Relaxed point defects in Y3CaInMgSe8 (Pmn21)

Each is one defect in a periodic cell, named by the atoms that it adds and removes. Nearby atoms may have rearranged, and its site needn't be the most stable one. Unless it was free, the lattice is the bulk crystal's, which may come from another functional.

Y in place of one Se atom (Ca4In4Mg4Se31Y13, charge -1), relaxed in r2SCAN+rVV10:
56
Lattice="-8.2443 0 6.8144 -8.2443 0 -6.8144 0 -14.2105 0" pbc="T T T"
Mg -8.271 -9.14 -6.262
Se -8.266 -11.45 -5.179
Se -10.237 -8.095 -4.956
Se -6.239 -8.134 -5.026
Se -10.059 -1.253 -5.012
Se -8.179 -4.572 -4.885
In -7.477 -1.847 -4.172
Y -10.326 -10.578 -3.449
Y -6.27 -10.564 -3.431
Y -8.156 -6.854 -3.253
Ca -4.177 -0.192 -3.15
Mg -12.259 -5.08 -2.866
Mg -4.001 -4.844 -2.737
Se -10.117 -13.053 -2.235
Se -8.303 -9.335 -1.892
Se -6.327 -12.906 -1.766
Se -14.221 -6.34 -1.765
Se -2.258 -12.878 -1.725
Se -4.193 -9.404 -1.73
Se -12.462 -2.76 -1.713
Se -12.432 -9.824 -1.606
Se -6.034 -5.933 -1.563
Se -3.997 -2.56 -1.585
Se -8.259 -2.396 -1.561
Se -10.327 -6.062 -1.545
Se -1.97 -5.916 -1.535
In -12.11 -12.342 -0.611
In -4.333 -11.779 -0.596
Ca -8.428 -14.056 -0.06
Y -14.447 -4.289 0.017
Y -10.267 -3.611 -0.024
Y -13.379 -0.798 0.026
Ca -0.359 -13.737 0.054
Y -12.264 -7.522 0.061
Y -4.089 -7.209 0.123
Y -1.907 -3.464 0.128
Y -6.22 -3.45 0.076
Mg -8.197 -9.425 0.606
Se -10.928 -1.156 1.264
Se -12.264 -5.001 1.529
Se -4.064 -4.738 1.498
Se -6.345 -1.122 1.546
Se -8.367 -11.709 1.744
Se -6.214 -8.309 1.806
Se -10.2 -8.249 1.778
Se -8.261 -4.507 1.802
Se -4.202 -11.841 1.931
Se -12.502 -11.919 2.112
In -8.546 -1.833 3.215
Ca -4.134 -0.301 3.151
Y -10.403 -10.622 3.374
Y -8.252 -6.874 3.354
Y -6.325 -10.749 3.464
Se -6.354 -13.222 4.907
Se -8.334 -9.347 4.863
Se -7.685 -2.148 6.061

Y in place of one Se atom (Ca4In4Mg4Se31Y13, charge -3), relaxed in r2SCAN+rVV10:
56
Lattice="-8.2443 0 6.8144 -8.2443 0 -6.8144 0 -14.2105 0" pbc="T T T"
Mg -8.294 -8.827 -6.287
Ca -9.14 -13.823 -5.713
Se -8.259 -11.182 -5.404
Se -8.426 -5.171 -5.295
Se -6.177 -8.217 -4.921
Se -10.36 -8.094 -4.924
Se -10.25 -1.907 -4.524
Se -6.651 -13.99 -3.98
In -7.376 -2.519 -4.024
Y -10.284 -10.565 -3.559
Y -6.239 -10.744 -3.515
Y -8.233 -6.948 -3.205
Ca -3.878 -0.127 -3.039
Mg -12.308 -4.869 -2.776
Mg -4.147 -4.845 -2.752
Se -9.876 -13.076 -2.432
Se -8.229 -9.488 -1.876
Se -4.222 -9.465 -1.716
Se -14.264 -6.209 -1.702
Se -12.302 -9.815 -1.631
Se -2.125 -5.988 -1.619
Se -4.11 -2.584 -1.561
Se -10.362 -5.966 -1.514
Se -6.172 -5.901 -1.537
Se -12.623 -2.623 -1.479
Se -2.15 -12.833 -1.363
Se -8.301 -2.428 -1.409
In -4.757 -12.032 -0.725
Ca -7.81 -13.901 -0.559
In -11.803 -12.38 -0.577
Y -12.299 -7.504 0.064
Y -4.17 -7.285 0.057
Y -14.568 -4.111 0.115
Y -2.04 -3.573 0.12
Y -10.345 -3.537 0.174
Y -6.28 -3.481 0.214
Y -13.626 -0.524 0.343
Mg -8.246 -9.476 0.653
Se -11.066 -1.163 1.401
Se -6.141 -0.985 1.403
Se -12.362 -5.054 1.543
Se -4.187 -4.871 1.539
Se -8.298 -11.788 1.778
Se -10.218 -8.306 1.819
Se -6.25 -8.319 1.781
Se -4.106 -11.885 1.878
Se -8.321 -4.426 1.946
Se -12.249 -11.836 2.217
Y -8.263 -6.837 3.331
Ca -4.122 -0.302 3.316
Y -6.171 -10.753 3.436
In -8.29 -0.543 3.408
Y -10.299 -10.635 3.662
Se -6.226 -13.149 4.947
Se -8.148 -9.273 4.871
Se -7.955 -1.936 6.25

Y in place of one Se atom (Ca4In4Mg4Se31Y13, charge +2, atomic moments summing to 0.7 μB), loosely relaxed in r2SCAN+rVV10:
56
Lattice="-8.2443 0 6.8144 -8.2443 0 -6.8144 0 -14.2105 0" pbc="T T T"
Mg -8.272 -9.331 -6.222
Se -8.357 -11.65 -5.073
Se -10.114 -1.266 -5.104
Se -6.266 -8.258 -5.013
Se -10.261 -8.19 -5.019
Se -8.288 -4.64 -5.038
In -7.613 -1.975 -4.177
Y -10.394 -10.549 -3.523
Y -6.333 -10.652 -3.441
Y -8.257 -6.899 -3.342
Ca -4.109 -0.309 -3.089
Mg -4.132 -5.016 -2.789
Mg -12.371 -4.879 -2.823
Se -8.36 -9.414 -1.893
Se -6.21 -12.992 -1.8
Se -2.169 -12.918 -1.765
Se -12.444 -9.471 -1.76
Se -4.22 -9.519 -1.797
Se -14.341 -13.18 -1.7
Se -10.43 -13.017 -1.702
Se -14.381 -6.022 -1.659
Se -4.176 -2.703 -1.653
Se -6.162 -6.101 -1.575
Se -10.419 -5.982 -1.61
Se -8.332 -2.382 -1.583
Se -2.141 -6.033 -1.527
Se -12.521 -2.477 -1.539
In -4.222 -11.843 -0.594
Y -12.356 -14.194 -0.114
Y -6.285 -3.651 -0.095
Y -10.339 -3.638 -0.052
Ca -8.213 -14.078 -0.028
Ca -0.171 -13.908 -0.036
In -10.947 -10.892 -0.046
Y -14.578 -3.843 -0.005
Y -12.409 -7.287 0.068
Y -4.182 -7.33 0.126
Y -2.156 -3.591 0.136
Mg -8.115 -9.332 0.632
Se -4.262 -4.855 1.516
Se -12.43 -4.823 1.498
Se -6.316 -1.318 1.606
Se -10.407 -1.248 1.649
Se -8.293 -11.703 1.727
Se -8.358 -4.704 1.72
Se -12.548 -12.121 1.845
Se -10.257 -8.23 1.751
Se -4.234 -11.897 1.944
Se -6.222 -8.308 1.955
In -8.251 -2.372 2.895
Ca -4.137 -0.324 3.149
Y -10.377 -10.663 3.337
Y -8.32 -6.97 3.522
Y -6.296 -10.793 3.568
Se -8.377 -9.446 4.902
Se -8.31 -2.323 5.427

Y in place of one Se atom (Ca4In4Mg4Se31Y13, charge +4, atomic moments summing to 0.5 μB), loosely relaxed in r2SCAN+rVV10:
56
Lattice="-8.2443 0 6.8144 -8.2443 0 -6.8144 0 -14.2105 0" pbc="T T T"
Mg -8.24 -9.196 -6.232
Se -8.246 -4.924 -5.243
Se -8.242 -11.689 -5.128
Se -10.239 -8.252 -4.96
Se -6.241 -8.255 -4.961
Se -10.089 -1.289 -4.996
Se -6.399 -1.289 -5.003
In -8.241 -2.875 -3.727
Y -8.242 -13.875 -3.5
Y -10.334 -10.565 -3.403
Y -6.15 -10.565 -3.403
Y -8.24 -7 -3.222
Mg -12.368 -4.957 -2.709
Mg -4.115 -4.958 -2.708
Se -8.242 -9.475 -1.882
Se -10.283 -13.065 -1.766
Se -6.201 -13.071 -1.76
Se -12.337 -9.592 -1.664
Se -4.144 -9.597 -1.663
Se -12.303 -2.628 -1.583
Se -4.196 -2.629 -1.581
Se -14.366 -6.048 -1.522
Se -10.333 -6.019 -1.521
Se -6.146 -6.028 -1.519
Se -2.113 -6.041 -1.522
In -4.043 -11.956 -0.54
In -12.437 -11.948 -0.539
Y -14.416 -3.632 -0.038
Y -2.076 -3.627 -0.038
Y -12.367 -7.357 0.144
Y -4.111 -7.361 0.143
Y -10.475 -3.762 0.183
Y -6.016 -3.77 0.189
Ca -8.242 -13.788 0.31
Mg -8.241 -9.149 0.618
Se -10.246 -1.285 1.515
Se -6.244 -1.291 1.518
Se -12.492 -4.893 1.601
Se -3.994 -4.898 1.601
Se -8.243 -11.47 1.745
Se -8.248 -4.729 1.675
Se -10.262 -8.155 1.882
Se -6.219 -8.158 1.88
Se -12.364 -11.993 1.979
Se -4.121 -11.991 1.978
In -8.246 -2.342 2.772
Y -10.283 -10.58 3.387
Y -6.202 -10.58 3.387
Ca -12.301 -0.392 3.411
Ca -4.189 -0.389 3.412
Y -8.241 -6.926 3.572
Se -8.243 -9.41 4.935
Se -10.383 -13.026 4.96
Se -6.1 -13.019 4.967
Se -8.246 -2.387 5.313
Ca -8.242 -14.007 6.556

Y in place of one Se atom (Ca4In4Mg4Se31Y13, charge -2, atomic moments summing to 0.6 μB), loosely relaxed in r2SCAN+rVV10:
56
Lattice="-8.2443 0 6.8144 -8.2443 0 -6.8144 0 -14.2105 0" pbc="T T T"
Mg -8.323 -8.835 -6.251
Ca -8.954 -13.844 -6.049
Se -8.342 -11.203 -5.366
Se -8.414 -5.11 -5.215
Se -6.188 -8.255 -4.919
Se -10.368 -8.077 -4.878
Se -10.14 -1.741 -4.623
Se -6.564 -13.916 -4.209
In -7.364 -2.462 -4.068
Y -6.244 -10.821 -3.548
Y -10.309 -10.566 -3.531
Y -8.192 -6.973 -3.183
Ca -3.866 -0.11 -3.137
Mg -12.28 -4.972 -2.799
Mg -4.108 -4.833 -2.724
Se -10.049 -13.027 -2.123
Se -8.211 -9.53 -1.89
Se -4.26 -9.483 -1.726
Se -14.228 -6.27 -1.699
Se -12.345 -9.746 -1.627
Se -2.084 -5.977 -1.595
Se -4.071 -2.54 -1.581
Se -2.174 -12.813 -1.458
Se -10.342 -6.031 -1.5
Se -6.138 -5.896 -1.534
Se -12.574 -2.711 -1.537
Se -8.285 -2.431 -1.449
In -4.828 -12.097 -0.713
In -12.023 -12.19 -0.558
Y -4.147 -7.298 0.043
Ca -8.47 -14.136 0.05
Y -12.286 -7.483 0.138
Y -14.564 -4.193 0.092
Y -10.298 -3.621 0.113
Y -2.042 -3.571 0.128
Y -6.254 -3.458 0.188
Y -13.619 -0.721 0.258
Mg -8.236 -9.467 0.633
Se -10.949 -1.109 1.276
Se -4.166 -4.853 1.525
Se -6.174 -0.999 1.462
Se -12.35 -5.014 1.566
Se -10.18 -8.27 1.829
Se -6.24 -8.31 1.776
Se -4.131 -11.882 1.895
Se -8.298 -11.739 1.863
Se -8.294 -4.427 1.918
Se -12.15 -11.722 2.091
Y -8.238 -6.815 3.335
Ca -4.082 -0.306 3.284
Y -6.186 -10.691 3.409
In -8.236 -0.552 3.516
Y -10.284 -10.54 3.701
Se -8.123 -9.246 4.909
Se -6.19 -13.152 5.034
Se -7.914 -2.035 6.106

Y in place of one Mg atom (Ca4In4Mg3Se32Y13, charge +1), relaxed in r2SCAN+rVV10:
56
Lattice="-8.2443 0 6.8144 -8.2443 0 -6.8144 0 -14.2105 0" pbc="T T T"
Ca -8.246 -13.886 -6.738
Y -8.246 -7.41 -6.721
Se -8.244 -11.515 -5.206
Se -8.245 -4.764 -5.131
Se -10.265 -8.074 -4.912
Se -6.226 -8.077 -4.916
In -8.247 -2.238 -3.983
Y -10.206 -10.668 -3.546
Y -6.282 -10.67 -3.546
Ca -12.374 -0.244 -3.357
Ca -4.117 -0.242 -3.358
Y -8.247 -6.902 -3.085
Mg -12.369 -4.936 -2.808
Mg -4.123 -4.938 -2.808
Se -8.244 -9.417 -1.913
Se -10.309 -12.969 -1.825
Se -6.178 -12.966 -1.82
Se -12.321 -9.517 -1.762
Se -4.165 -9.514 -1.762
Se -12.402 -2.636 -1.696
Se -4.09 -2.637 -1.698
Se -14.464 -6.052 -1.569
Se -2.022 -6.052 -1.57
Se -10.415 -5.992 -1.532
Se -6.076 -5.998 -1.528
Se -8.246 -2.356 -1.465
In -12.32 -11.904 -0.613
In -4.165 -11.901 -0.613
Ca -8.245 -13.941 0.009
Y -10.367 -3.551 0.012
Y -6.124 -3.55 0.01
Y -14.392 -3.549 0.01
Y -2.097 -3.55 0.007
Y -12.343 -7.363 0.127
Y -4.145 -7.358 0.125
Mg -8.24 -9.475 0.582
Se -12.371 -4.866 1.505
Se -4.117 -4.863 1.504
Se -14.452 -1.253 1.644
Se -2.042 -1.254 1.641
Se -10.283 -1.213 1.623
Se -6.207 -1.213 1.622
Se -8.244 -4.633 1.677
Se -8.245 -11.693 1.825
Se -10.236 -8.288 1.765
Se -6.242 -8.297 1.767
Se -12.339 -11.885 1.929
Se -4.147 -11.89 1.93
In -8.244 -2.231 2.829
Y -8.239 -6.972 3.234
Y -10.284 -10.659 3.45
Y -6.203 -10.664 3.45
Se -8.242 -9.323 4.922
Se -10.359 -12.989 5.058
Se -6.128 -12.991 5.064
Se -8.245 -2.304 5.372

Y in place of one Mg atom (Ca4In4Mg3Se32Y13, charge +2, atomic moments summing to 0.6 μB), relaxed in r2SCAN+rVV10:
56
Lattice="-8.2443 0 6.8144 -8.2443 0 -6.8144 0 -14.2105 0" pbc="T T T"
Y -8.248 -7.344 -6.75
Se -8.242 -11.565 -5.119
Se -8.246 -4.756 -5.133
Se -6.263 -8.146 -4.954
Se -10.234 -8.135 -4.948
In -8.247 -2.228 -3.979
Y -10.303 -10.597 -3.448
Y -6.186 -10.601 -3.44
Ca -12.374 -0.258 -3.366
Ca -4.116 -0.255 -3.367
Y -8.247 -6.883 -3.094
Mg -12.378 -4.921 -2.807
Mg -4.116 -4.922 -2.806
Se -10.283 -12.962 -1.855
Se -8.246 -9.403 -1.909
Se -6.199 -12.961 -1.845
Se -2.123 -12.989 -1.751
Se -14.358 -12.988 -1.743
Se -12.367 -9.509 -1.735
Se -4.117 -9.509 -1.731
Se -12.397 -2.625 -1.691
Se -4.094 -2.626 -1.694
Se -14.461 -6.049 -1.577
Se -10.423 -6.004 -1.551
Se -2.025 -6.047 -1.578
Se -6.071 -6.008 -1.547
Se -8.248 -2.366 -1.464
In -12.304 -11.908 -0.61
In -4.174 -11.911 -0.609
Ca -8.245 -13.959 0.015
Y -10.37 -3.564 0.009
Y -6.122 -3.558 0.007
Y -14.387 -3.543 0.007
Y -2.103 -3.542 0.004
Y -12.333 -7.346 0.129
Y -4.156 -7.339 0.128
Mg -8.241 -9.469 0.588
Se -12.382 -4.875 1.51
Se -4.109 -4.867 1.508
Se -14.462 -1.232 1.637
Se -10.289 -1.217 1.613
Se -6.203 -1.214 1.613
Se -2.03 -1.229 1.635
Se -8.243 -4.639 1.665
Se -8.245 -11.701 1.816
Se -10.241 -8.295 1.77
Se -6.239 -8.303 1.771
Se -12.347 -11.883 1.931
Se -4.139 -11.889 1.932
In -8.245 -2.238 2.811
Y -8.239 -6.966 3.222
Y -10.27 -10.664 3.442
Y -6.217 -10.668 3.439
Se -8.241 -9.326 4.943
Se -8.244 -2.334 5.351
Ca -8.243 -13.95 6.814

Mg in place of one Se atom (Ca4In4Mg5Se31Y12, charge +2), relaxed in r2SCAN+rVV10:
56
Lattice="-8.2443 0 6.8144 -8.2443 0 -6.8144 0 -14.2105 0" pbc="T T T"
Mg -8.305 -9.293 -6.182
Se -10.08 -1.268 -5.067
Se -8.292 -11.625 -5.048
Se -6.274 -8.246 -4.988
Se -8.293 -4.653 -5.038
Se -10.296 -8.216 -4.949
In -7.572 -2.004 -4.126
Y -10.315 -10.605 -3.437
Y -6.281 -10.618 -3.379
Y -8.256 -6.887 -3.309
Ca -4.192 -0.33 -3.19
Mg -4.136 -4.971 -2.753
Mg -12.357 -4.936 -2.798
Se -8.323 -9.385 -1.88
Se -6.222 -12.991 -1.774
Se -2.195 -12.992 -1.775
Se -12.455 -9.372 -1.835
Se -4.18 -9.528 -1.705
Se -10.471 -12.994 -1.644
Se -14.373 -6.056 -1.63
Se -10.416 -6.029 -1.56
Se -4.169 -2.656 -1.619
Se -12.511 -2.542 -1.568
Se -14.185 -13.185 -1.505
Se -6.159 -6.056 -1.55
Se -2.138 -6.01 -1.504
Se -8.347 -2.355 -1.532
In -4.214 -11.894 -0.567
In -12.402 -11.529 -0.527
Mg -12.058 -0.346 -0.273
Y -6.277 -3.603 -0.06
Ca -8.252 -14.027 0.024
Ca -0.182 -13.887 0.027
Y -14.576 -3.85 -0.01
Y -10.33 -3.665 -0.033
Y -4.173 -7.304 0.146
Y -12.393 -7.283 0.174
Y -2.148 -3.563 0.157
Mg -8.265 -9.368 0.63
Se -12.437 -4.803 1.532
Se -4.255 -4.83 1.542
Se -10.45 -1.255 1.627
Se -8.342 -4.698 1.749
Se -6.328 -1.261 1.657
Se -8.323 -11.696 1.77
Se -10.293 -8.263 1.827
Se -6.295 -8.29 1.884
Se -12.448 -12.029 1.962
Se -4.179 -11.919 1.979
In -8.27 -2.358 2.898
Ca -4.075 -0.343 3.199
Y -10.345 -10.652 3.414
Y -6.306 -10.704 3.401
Y -8.341 -6.973 3.542
Se -8.296 -9.452 4.942
Se -8.295 -2.281 5.437

Mg in place of one Se atom (Ca4In4Mg5Se31Y12, charge +4), relaxed in r2SCAN+rVV10:
56
Lattice="-8.2443 0 6.8144 -8.2443 0 -6.8144 0 -14.2105 0" pbc="T T T"
Mg -8.273 -9.291 -6.172
Se -8.278 -4.692 -5.12
Se -8.259 -11.621 -5.044
Se -6.252 -8.22 -4.975
Se -10.263 -8.196 -4.937
In -8.974 -2.696 -3.703
Y -10.291 -10.606 -3.45
Y -6.242 -10.63 -3.392
Y -8.232 -6.993 -3.258
Ca -3.984 -0.221 -3.075
Mg -12.315 -5.053 -2.834
Mg -4.195 -5.056 -2.792
Se -8.294 -9.439 -1.864
Se -6.157 -12.997 -1.784
Se -12.393 -9.376 -1.808
Se -10.428 -13.017 -1.709
Se -2.121 -12.851 -1.675
Se -4.184 -9.471 -1.723
Se -14.334 -6.132 -1.672
Se -4.244 -2.689 -1.73
Se -2.143 -6.039 -1.571
Se -12.427 -2.577 -1.638
Se -6.179 -6.083 -1.509
Se -10.344 -5.981 -1.544
Se -14.116 -13.196 -1.44
Se -8.334 -2.266 -1.356
In -4.222 -11.804 -0.548
In -12.297 -11.533 -0.503
Mg -11.961 -0.366 -0.327
Y -14.537 -3.894 -0.217
Y -2.172 -3.615 -0.129
Ca -0.103 -13.792 -0.005
Y -6.212 -3.69 -0.006
Ca -8.233 -13.828 0.052
Y -10.379 -3.706 0.106
Y -12.366 -7.316 0.186
Y -4.143 -7.332 0.169
Mg -8.202 -9.334 0.636
Se -12.552 -4.787 1.512
Se -4.123 -4.794 1.517
Se -6.328 -1.244 1.542
Se -10.446 -1.224 1.639
Se -2.015 -1.211 1.569
Se -8.288 -11.631 1.827
Se -10.252 -8.222 1.803
Se -8.309 -4.671 1.791
Se -6.241 -8.26 1.902
Se -12.386 -12.013 1.982
Se -4.181 -11.88 1.988
In -8.239 -2.291 2.854
Ca -4.225 -0.271 3.203
Y -10.325 -10.577 3.428
Y -6.27 -10.648 3.45
Y -8.314 -6.987 3.505
Se -8.27 -9.405 4.962
Se -8.249 -2.213 5.409

Mg in place of one Se atom (Ca4In4Mg5Se31Y12, charge -2), relaxed in r2SCAN+rVV10:
56
Lattice="-8.2443 0 6.8144 -8.2443 0 -6.8144 0 -14.2105 0" pbc="T T T"
Mg -8.303 -9.36 -6.29
Se -8.371 -11.694 -5.16
Se -6.291 -8.302 -5.053
Se -10.269 -8.255 -5.018
Se -8.266 -4.732 -5.014
Se -10.129 -1.314 -5.044
In -7.622 -2.058 -4.14
Y -10.368 -10.658 -3.502
Y -6.308 -10.735 -3.503
Y -8.26 -6.949 -3.305
Ca -4.241 -0.36 -3.25
Mg -12.389 -4.828 -2.786
Mg -4.112 -4.971 -2.732
Se -8.312 -9.463 -1.898
Se -10.423 -13.052 -1.808
Se -6.303 -13.021 -1.793
Se -2.223 -13.001 -1.822
Se -4.206 -9.581 -1.84
Se -12.4 -9.489 -1.778
Se -14.318 -13.228 -1.654
Se -14.355 -6.093 -1.634
Se -6.153 -6.083 -1.576
Se -10.415 -5.983 -1.605
Se -4.17 -2.69 -1.611
Se -12.505 -2.533 -1.567
Se -2.14 -6.078 -1.509
Se -8.318 -2.477 -1.544
In -4.258 -11.927 -0.625
Mg -12.274 -14.1 -0.241
Ca -0.194 -14.067 -0.065
Ca -8.317 -14.178 -0.024
In -10.871 -10.975 -0.021
Y -14.53 -3.856 -0.007
Y -4.192 -7.369 0.092
Y -12.367 -7.325 0.058
Y -10.321 -3.617 0.082
Y -6.307 -3.625 0.103
Y -2.082 -3.593 0.121
Mg -8.242 -9.436 0.664
Se -10.743 -1.156 1.399
Se -6.134 -1.214 1.443
Se -4.19 -4.93 1.536
Se -12.425 -4.903 1.554
Se -12.685 -12.193 1.819
Se -8.121 -11.815 1.828
Se -10.26 -8.152 1.834
Se -8.345 -4.594 1.803
Se -4.228 -11.886 1.931
Se -6.259 -8.357 1.875
Y -10.417 -10.752 3.123
Ca -4.141 -0.339 3.209
In -8.149 -0.589 3.34
Y -8.295 -6.851 3.422
Y -6.263 -10.773 3.635
Se -8.43 -9.44 4.829
Se -8.227 -2.507 5.501

Mg in place of one Se atom (Ca4In4Mg5Se31Y12, charge -4), relaxed in r2SCAN+rVV10:
56
Lattice="-8.2443 0 6.8144 -8.2443 0 -6.8144 0 -14.2105 0" pbc="T T T"
Ca -8.227 -14.137 -6.605
Mg -8.206 -9.36 -6.24
Se -8.265 -11.644 -5.08
Se -6.208 -8.217 -5.064
Se -10.159 -8.261 -4.983
Se -8.183 -4.598 -4.865
Se -6.459 -1.398 -4.631
Y -6.123 -10.664 -3.522
Y -10.312 -10.659 -3.313
Y -8.138 -6.922 -3.336
Mg -12.398 -4.891 -2.79
Mg -3.958 -4.854 -2.831
Mg -10.051 -1.388 -2.847
In -7.655 -2.905 -2.566
Se -10.554 -13.163 -1.981
Se -8.177 -9.408 -1.91
Se -6.186 -12.968 -1.85
Se -4.104 -9.528 -1.755
Se -12.386 -2.519 -1.817
Se -12.31 -9.548 -1.679
Se -5.904 -6.146 -1.655
Se -10.331 -5.974 -1.691
Se -3.947 -2.597 -1.67
Se -2.009 -5.978 -1.543
Se -14.358 -5.911 -1.509
In -4.133 -11.957 -0.638
In -12.692 -13.991 -0.079
Ca -8.428 -13.777 -0.106
Y -10.126 -3.55 -0.116
Y -12.311 -7.339 -0.021
Y -6.042 -3.683 0.019
Y -4.001 -7.33 0.083
Y -1.933 -3.525 0.102
Y -14.374 -3.461 0.245
Mg -8.186 -9.214 0.601
Se -6.4 -1.173 1.135
Se -10.448 -1.202 1.267
Se -12.182 -4.83 1.437
Se -4.005 -4.906 1.524
Se -2.335 -1.127 1.515
Se -8.176 -4.643 1.587
Se -8.176 -11.532 1.686
Se -10.2 -8.156 1.809
Se -6.187 -8.153 1.814
Se -12.299 -11.785 1.88
Se -4.171 -11.679 1.901
Ca -4.601 -0.101 3.012
Y -10.277 -10.636 3.335
In -8.346 -0.54 3.274
Y -8.182 -6.735 3.399
Ca -12.324 -0.224 3.365
Y -6.172 -10.537 3.549
Se -6.455 -12.961 4.821
Se -8.287 -9.25 4.879
Se -10.291 -13.003 5.053
Se -8.112 -2.437 5.464

Mg in place of one Se atom (Ca4In4Mg5Se31Y12, charge +3, atomic moments summing to 0.5 μB), relaxed in r2SCAN+rVV10:
56
Lattice="-8.2443 0 6.8144 -8.2443 0 -6.8144 0 -14.2105 0" pbc="T T T"
Mg -8.293 -9.284 -6.179
Se -10.161 -1.229 -5.176
Se -8.288 -11.619 -5.055
Se -8.321 -4.704 -5.097
Se -6.269 -8.234 -4.975
Se -10.282 -8.196 -4.946
In -8.075 -2.277 -4.003
Y -10.313 -10.598 -3.455
Y -6.274 -10.63 -3.392
Y -8.251 -6.945 -3.263
Ca -4.054 -0.267 -3.124
Mg -12.308 -4.96 -2.811
Mg -4.169 -5.013 -2.766
Se -8.318 -9.421 -1.871
Se -6.184 -13.004 -1.791
Se -12.434 -9.37 -1.833
Se -10.433 -12.996 -1.669
Se -2.151 -12.905 -1.729
Se -4.193 -9.504 -1.718
Se -14.338 -6.092 -1.673
Se -4.226 -2.67 -1.673
Se -12.494 -2.548 -1.566
Se -14.144 -13.177 -1.489
Se -6.176 -6.063 -1.523
Se -10.387 -6.021 -1.53
Se -2.145 -6.023 -1.532
Se -8.378 -2.324 -1.44
In -4.219 -11.851 -0.559
In -12.338 -11.521 -0.523
Mg -11.991 -0.339 -0.282
Y -14.578 -3.894 -0.112
Ca -8.221 -13.95 0.045
Ca -0.132 -13.831 -0.006
Y -10.376 -3.695 0.045
Y -6.268 -3.633 -0.025
Y -2.185 -3.594 0.019
Y -12.388 -7.307 0.179
Y -4.173 -7.322 0.161
Mg -8.241 -9.351 0.634
Se -12.514 -4.805 1.531
Se -4.216 -4.817 1.532
Se -6.308 -1.254 1.63
Se -10.43 -1.245 1.639
Se -8.318 -11.668 1.788
Se -10.277 -8.237 1.816
Se -8.337 -4.689 1.774
Se -6.273 -8.287 1.894
Se -12.425 -12.028 1.963
Se -4.184 -11.91 1.982
In -8.239 -2.336 2.889
Ca -4.12 -0.314 3.225
Y -6.299 -10.699 3.427
Y -10.34 -10.608 3.413
Y -8.325 -6.986 3.526
Se -8.288 -9.432 4.951
Se -8.283 -2.251 5.43

Mg in place of one Se atom (Ca4In4Mg5Se31Y12, charge -1, atomic moments summing to 0.6 μB), relaxed in r2SCAN+rVV10:
56
Lattice="-8.2443 0 6.8144 -8.2443 0 -6.8144 0 -14.2105 0" pbc="T T T"
Mg -8.256 -9.277 -6.223
Se -8.246 -11.616 -5.125
Se -10.247 -8.22 -4.978
Se -6.242 -8.246 -4.988
Se -8.251 -4.734 -5.001
Se -10.067 -1.313 -5.008
In -7.546 -2.075 -4.13
Y -10.306 -10.654 -3.493
Y -6.257 -10.621 -3.371
Y -8.227 -6.915 -3.265
Ca -4.212 -0.327 -3.248
Mg -12.339 -4.982 -2.806
Mg -4.09 -4.946 -2.729
Se -12.423 -9.378 -1.96
Se -10.433 -13.075 -1.894
Se -8.343 -9.426 -1.874
Se -6.301 -13.012 -1.817
Se -2.173 -13.057 -1.729
Se -12.491 -2.645 -1.688
Se -14.247 -13.166 -1.634
Se -4.181 -9.549 -1.644
Se -14.346 -6.133 -1.642
Se -4.102 -2.663 -1.628
Se -10.38 -6.034 -1.545
Se -6.122 -6.04 -1.548
Se -2.103 -6.046 -1.519
Se -8.331 -2.444 -1.535
In -4.261 -11.986 -0.608
In -12.273 -11.554 -0.481
Mg -12.206 -0.354 -0.548
Ca -8.355 -14.091 -0.052
Y -14.484 -3.933 0.022
Ca -0.139 -13.991 0.062
Y -12.352 -7.367 0.102
Y -4.145 -7.291 0.138
Y -10.292 -3.638 0.06
Y -6.28 -3.557 0.067
Y -2.039 -3.555 0.133
Mg -8.278 -9.417 0.637
Se -6.114 -1.112 1.304
Se -10.806 -1.162 1.355
Se -4.173 -4.848 1.536
Se -12.366 -4.928 1.554
Se -8.337 -11.731 1.778
Se -10.285 -8.29 1.822
Se -6.305 -8.29 1.819
Se -4.197 -11.872 1.932
Se -8.313 -4.398 1.918
Se -12.438 -11.939 2.162
Ca -4.126 -0.342 3.06
In -8.281 -1.135 3.161
Y -6.299 -10.708 3.415
Y -8.317 -6.808 3.39
Y -10.343 -10.665 3.486
Se -8.269 -9.353 4.897
Se -8.104 -2.39 5.685

Mg in place of one Se atom (Ca4In4Mg5Se31Y12, charge -3, atomic moments summing to 0.5 μB), relaxed in r2SCAN+rVV10:
56
Lattice="-8.2443 0 6.8144 -8.2443 0 -6.8144 0 -14.2105 0" pbc="T T T"
Ca -8.237 -14.129 -6.647
Mg -8.245 -9.356 -6.237
Se -8.28 -11.649 -5.104
Se -6.247 -8.218 -5.058
Se -10.215 -8.252 -4.984
Se -8.193 -4.624 -4.911
Se -6.28 -1.361 -4.859
Y -6.145 -10.678 -3.54
Y -10.308 -10.675 -3.333
Y -8.193 -6.961 -3.343
Mg -12.366 -4.925 -2.808
Mg -4.003 -4.858 -2.778
In -7.439 -2.823 -2.844
Mg -10.024 -1.422 -2.742
Se -10.421 -13.188 -1.989
Se -6.153 -13.008 -1.888
Se -8.185 -9.427 -1.911
Se -4.157 -9.502 -1.755
Se -12.294 -2.564 -1.778
Se -12.299 -9.617 -1.656
Se -4.006 -2.56 -1.676
Se -14.345 -5.953 -1.56
Se -10.336 -5.989 -1.643
Se -6.019 -6.035 -1.633
Se -2.055 -5.984 -1.532
In -4.154 -11.932 -0.634
In -12.598 -13.919 -0.093
Ca -8.323 -13.731 -0.066
Y -12.345 -7.411 -0.024
Y -6.087 -3.602 0.039
Y -4.066 -7.32 0.088
Y -10.287 -3.683 0.098
Y -14.441 -3.552 0.133
Y -1.965 -3.52 0.08
Mg -8.213 -9.215 0.602
Se -10.347 -1.205 1.226
Se -6.349 -1.142 1.226
Se -12.329 -4.911 1.503
Se -4.065 -4.861 1.5
Se -8.175 -4.626 1.61
Se -2.228 -1.192 1.61
Se -8.192 -11.515 1.727
Se -6.213 -8.152 1.821
Se -10.222 -8.144 1.808
Se -12.288 -11.758 1.882
Se -4.184 -11.686 1.908
Ca -4.521 -0.086 3.065
In -8.332 -0.456 3.298
Ca -12.233 -0.188 3.326
Y -10.297 -10.597 3.361
Y -8.217 -6.747 3.401
Y -6.179 -10.533 3.561
Se -6.417 -12.973 4.846
Se -8.292 -9.234 4.889
Se -10.294 -12.967 5.073
Se -8.158 -2.454 5.409
